Relaxed structures: Rb2LiCrI6

The outermost plane of I on both faces of a (10-10) film of Rb2LiCrI6 was replaced by Cl or Br. The film has 20 atoms in its cell. They relaxed, at the in-plane lattice that an earlier step gave it.

A (10-10) film of Rb2LiCrI6, about 14 Å thick (on the ordered crystal's own axes), spin-polarized, relaxed in PBEsol:
20
Lattice="7.8782 0 0 0 6.8736 0 0 0 24.3701" pbc="T T F"
I 3.939 1.595 6.56
Rb 0 1.666 7.001
I 1.999 4.748 7.627
I 5.879 4.748 7.627
Cr 3.939 3.2 8.745
Li 3.939 6.632 8.692
I 2.052 1.632 9.954
I 5.826 1.632 9.954
Rb 0 4.77 10.917
I 3.939 4.82 10.926
I 0 2.053 13.444
Rb 3.939 2.103 13.453
I 1.887 5.242 14.416
I 5.991 5.242 14.416
Cr 0 3.674 15.625
Li 0 0.242 15.678
I 1.94 2.126 16.743
I 5.938 2.126 16.743
Rb 3.939 5.208 17.369
I 0 5.279 17.81

A (10-10) film of Rb2LiCrI6, about 14 Å thick (on the ordered crystal's own axes), with Cl for the outermost I, spin-polarized, relaxed in PBEsol:
20
Lattice="7.8782 0 0 0 6.8736 0 0 0 24.2499" pbc="T T F"
Rb 0 1.478 7.046
Cl 3.939 1.472 6.952
I 2.023 4.538 7.491
I 5.855 4.538 7.491
Li 3.939 6.558 8.532
Cr 3.939 3.006 8.703
I 2.041 1.512 9.986
I 5.837 1.512 9.986
Rb 0 4.703 10.793
I 3.939 4.729 10.785
I 0 2.144 13.465
Rb 3.939 2.171 13.457
I 1.898 5.362 14.264
I 5.98 5.362 14.264
Cr 0 3.867 15.547
Li 0 0.316 15.718
I 1.916 2.336 16.758
I 5.962 2.336 16.758
Rb 3.939 5.395 17.203
Cl 0 5.401 17.298

A (10-10) film of Rb2LiCrI6, about 14 Å thick (on the ordered crystal's own axes), with Br for the outermost I, spin-polarized, relaxed in PBEsol:
20
Lattice="7.8782 0 0 0 6.8736 0 0 0 24.2499" pbc="T T F"
Br 3.939 1.514 6.764
Rb 0 1.55 7.004
I 2.014 4.624 7.521
I 5.864 4.624 7.521
Li 3.939 6.58 8.574
Cr 3.939 3.086 8.696
I 2.046 1.558 9.948
I 5.832 1.558 9.948
Rb 0 4.731 10.815
I 3.939 4.763 10.819
I 0 2.111 13.431
Rb 3.939 2.142 13.435
I 1.893 5.315 14.302
I 5.985 5.315 14.302
Cr 0 3.788 15.554
Li 0 0.294 15.676
I 1.925 2.25 16.728
I 5.953 2.25 16.728
Rb 3.939 5.324 17.246
Br 0 5.36 17.486
